Relaxed structures: Pnma SnS(100) on P63/mmc SrIn2P2(0001)

5 cells of SnS(100) on 6 of SrIn2P2(0001), with [010] along [11-20]; the film is strained by +3.7% and −3.5% in the plane and +0.4% along its normal. The learned potential PET-MAD placed the film on the substrate, for up to three pairs of terminations. DFT then relaxed up to 6 Å on each side of the interface, with the rest of the substrate held and the rest of the film rigid, and the same atoms of each slab alone.

The strained slab of Pnma SnS(100) alone (40 S and 40 Sn atoms), relaxed in r2SCAN+rVV10:
80
Lattice="4.1076 0 0 0 21.3436 0 0 0 33.6" pbc="T T F"
Sn 2.079 0.66 6.929
Sn 2.079 4.929 6.93
Sn 2.079 9.198 6.928
Sn 2.08 13.466 6.928
Sn 2.079 17.735 6.929
S 0.026 2.382 7.27
S 0.025 6.651 7.271
S 0.025 10.92 7.27
S 0.026 15.188 7.271
S 0.026 19.457 7.271
S 2.079 0.252 9.475
S 2.079 4.521 9.476
S 2.079 8.79 9.474
S 2.079 13.059 9.474
S 2.079 17.328 9.476
Sn 0.026 2.806 9.824
Sn 0.026 7.075 9.825
Sn 0.026 11.344 9.824
Sn 0.026 15.614 9.824
Sn 0.026 19.882 9.825
Sn 2.083 1.894 12.534
Sn 2.083 6.162 12.534
Sn 2.083 10.431 12.534
Sn 2.083 14.7 12.534
Sn 2.083 18.969 12.534
S 0.025 0.212 12.877
S 0.025 4.481 12.877
S 0.025 8.749 12.877
S 0.025 13.018 12.877
S 0.025 17.287 12.877
S 2.079 2.346 15.119
S 2.079 6.614 15.119
S 2.079 10.883 15.119
S 2.079 15.152 15.119
S 2.079 19.421 15.119
Sn 0.026 4.029 15.461
Sn 0.026 8.297 15.461
Sn 0.026 12.566 15.461
Sn 0.026 16.835 15.461
Sn 0.026 21.104 15.461
Sn 2.073 0.753 18.137
Sn 2.073 5.022 18.137
Sn 2.073 9.291 18.137
Sn 2.073 13.56 18.137
Sn 2.073 17.828 18.137
S 0.024 2.433 18.485
S 0.024 6.702 18.485
S 0.024 10.971 18.485
S 0.024 15.24 18.485
S 0.024 19.508 18.485
S 2.077 0.3 20.72
S 2.077 4.569 20.72
S 2.077 8.837 20.72
S 2.077 13.106 20.72
S 2.077 17.375 20.72
Sn 0.023 2.888 21.067
Sn 0.023 7.157 21.067
Sn 0.023 11.425 21.067
Sn 0.023 15.694 21.067
Sn 0.023 19.963 21.067
Sn 2.074 1.977 23.8
Sn 2.074 6.246 23.8
Sn 2.074 10.514 23.8
Sn 2.074 14.783 23.8
Sn 2.074 19.052 23.8
S 0.02 0.271 24.127
S 0.02 4.54 24.127
S 0.02 8.809 24.127
S 0.02 13.078 24.127
S 0.02 17.346 24.127
S 2.078 2.412 26.347
S 2.078 6.681 26.347
S 2.078 10.95 26.347
S 2.078 15.218 26.347
S 2.078 19.487 26.347
Sn 0.024 4.141 26.685
Sn 0.024 8.409 26.685
Sn 0.024 12.678 26.685
Sn 0.024 16.947 26.685
Sn 0.024 21.215 26.685
